Relaxed structures from a DFT study of Mo at the (20-21)[1-210] symmetric tilt grain boundary in hcp Ru

They can include metastable forms and reference structures, such as a clean host or a free molecule. Learned potentials proposed many of the starting structures, and made any amorphous part.

A bicrystal and its third vector (MoRu131), relaxed in r2SCAN:
132
Lattice="8.1123 0 0 -4.0562 8.8405 -0.0003 -0.0001 -0.001 25.0866" pbc="T T T"
Ru 1.351 1.643 0
Ru 4.054 1.644 0
Ru 6.758 1.644 0
Ru -1.354 8.217 0
Ru 1.35 8.217 0
Ru 4.054 8.217 0
Ru -1.354 4.108 1.175
Ru 1.351 4.108 1.175
Ru 4.055 4.108 1.175
Ru -2.707 6.349 1.331
Ru -0.002 6.349 1.33
Ru 2.703 6.349 1.331
Ru 1.35 0 2.204
Ru 4.055 0 2.203
Ru 6.759 0 2.204
Ru -0.002 2.245 2.37
Ru 2.703 2.245 2.369
Ru 5.407 2.245 2.369
Ru -0.002 4.712 3.386
Ru 2.701 4.712 3.386
Ru 5.408 4.712 3.386
Ru -1.354 6.994 3.519
Ru 1.35 6.994 3.519
Ru 4.055 6.993 3.522
Ru -0.001 0.611 4.483
Ru 2.703 0.611 4.482
Ru 5.407 0.611 4.482
Ru 1.35 2.86 4.663
Ru 4.055 2.862 4.665
Ru 6.759 2.86 4.663
Ru -1.354 5.347 5.612
Ru 1.351 5.347 5.612
Ru 4.055 5.35 5.618
Ru -2.706 7.609 5.805
Ru -0.002 7.61 5.81
Ru 2.703 7.609 5.805
Ru 1.349 1.226 6.728
Ru 4.055 1.227 6.729
Ru 6.76 1.226 6.728
Ru -0.001 3.487 6.924
Ru 2.704 3.486 6.919
Ru 5.406 3.486 6.919
Ru -2.706 5.973 7.869
Ru -0.001 5.975 7.875
Ru 2.704 5.973 7.869
Ru -1.354 8.227 8.056
Ru 1.351 8.227 8.056
Ru 4.055 8.224 8.057
Ru -0.001 1.838 9.019
Ru 2.701 1.846 9.017
Ru 5.409 1.846 9.017
Ru -1.354 4.118 9.147
Ru 1.351 4.118 9.147
Ru 4.055 4.125 9.153
Ru -1.36 6.583 10.155
Ru 1.357 6.583 10.155
Ru 4.055 6.588 10.169
Ru -2.704 8.831 10.343
Ru -0.001 8.829 10.336
Ru 2.701 8.831 10.343
Ru 1.349 2.489 11.202
Ru 4.055 2.487 11.203
Ru 6.761 2.489 11.202
Ru -0.001 4.725 11.362
Ru 2.7 4.729 11.367
Ru 5.41 4.729 11.367
Ru -0.001 0.625 12.543
Ru 2.699 0.65 12.543
Ru 5.411 0.65 12.543
Ru -2.687 7.197 12.543
Mo -0.002 7.192 12.543
Ru 2.683 7.197 12.543
Ru -0.002 4.723 13.724
Ru 2.699 4.726 13.718
Ru 5.409 4.726 13.718
Ru 1.349 2.487 13.886
Ru 4.054 2.486 13.885
Ru 6.76 2.487 13.886
Ru -2.704 8.829 14.744
Ru 2.701 8.829 14.744
Ru -0.002 8.826 14.751
Ru -1.36 6.581 14.932
Ru 1.357 6.581 14.932
Ru 4.054 6.585 14.917
Ru -1.355 4.116 15.939
Ru 1.351 4.116 15.939
Ru 4.054 4.123 15.934
Ru -0.002 1.836 16.068
Ru 2.701 1.844 16.07
Ru 5.408 1.844 16.07
Ru -1.354 8.225 17.03
Ru 1.35 8.225 17.03
Ru 4.054 8.222 17.03
Ru -2.707 5.971 17.218
Ru -0.002 5.973 17.212
Ru 2.703 5.971 17.218
Ru -0.002 3.485 18.163
Ru 2.703 3.484 18.168
Ru 5.405 3.484 18.168
Ru 1.349 1.224 18.359
Ru 4.054 1.225 18.357
Ru 6.76 1.224 18.359
Ru -2.707 7.607 19.281
Ru -0.002 7.608 19.276
Ru 2.703 7.607 19.281
Ru -1.355 5.345 19.475
Ru 1.351 5.345 19.475
Ru 4.054 5.348 19.469
Ru 1.35 2.859 20.424
Ru 4.054 2.86 20.421
Ru 6.759 2.859 20.424
Ru -0.002 0.61 20.604
Ru 2.702 0.609 20.605
Ru 5.406 0.609 20.605
Ru -1.354 6.992 21.567
Ru 1.35 6.992 21.567
Ru 4.054 6.991 21.565
Ru -0.002 4.71 21.7
Ru 2.7 4.71 21.701
Ru 5.408 4.71 21.701
Ru -0.002 2.244 22.717
Ru 2.702 2.243 22.718
Ru 5.406 2.243 22.718
Ru 1.35 -0.002 22.883
Ru 6.759 -0.002 22.883
Ru -0.002 8.838 22.883
Ru -2.707 6.347 23.756
Ru -0.002 6.347 23.756
Ru 2.703 6.347 23.756
Ru -1.354 4.107 23.912
Ru 1.35 4.107 23.912
Ru 4.054 4.107 23.912

A bicrystal and its third vector (MoRu43), relaxed in r2SCAN:
44
Lattice="2.7041 0 0 -1.352 8.8405 -0.0005 0 -0.0013 25.1112" pbc="T T T"
Ru 1.352 1.644 0
Ru 1.352 8.22 0
Ru 1.352 4.111 1.175
Ru 0 6.351 1.33
Ru 1.352 0.003 2.205
Ru 0 2.247 2.369
Ru 0 4.715 3.389
Ru 1.352 6.997 3.52
Ru -0.001 0.612 4.487
Ru 1.352 2.862 4.661
Ru 1.352 5.353 5.614
Ru 0 7.612 5.804
Ru 1.352 1.231 6.732
Ru 0 3.489 6.915
Ru 0 5.977 7.872
Ru 1.352 8.229 8.061
Ru 0 1.85 9.02
Ru 1.352 4.117 9.144
Ru 1.352 6.576 10.153
Ru 0 8.825 10.35
Ru 1.352 2.492 11.197
Ru 0 4.725 11.377
Ru 0 0.692 12.556
Mo 0 7.209 12.556
Ru 0 4.722 13.733
Ru 1.352 2.49 13.916
Ru 0 8.823 14.761
Ru 1.352 6.573 14.958
Ru 1.352 4.114 15.968
Ru 0 1.848 16.092
Ru 1.352 8.227 17.05
Ru 0 5.975 17.239
Ru 0 3.486 18.196
Ru 1.352 1.229 18.379
Ru 0 7.61 19.307
Ru 1.352 5.35 19.497
Ru 1.352 2.86 20.45
Ru 0 0.609 20.625
Ru 1.352 6.995 21.592
Ru 0 4.712 21.722
Ru 0 2.245 22.743
Ru 1.352 0 22.906
Ru -0.001 6.348 23.781
Ru 1.352 4.109 23.937
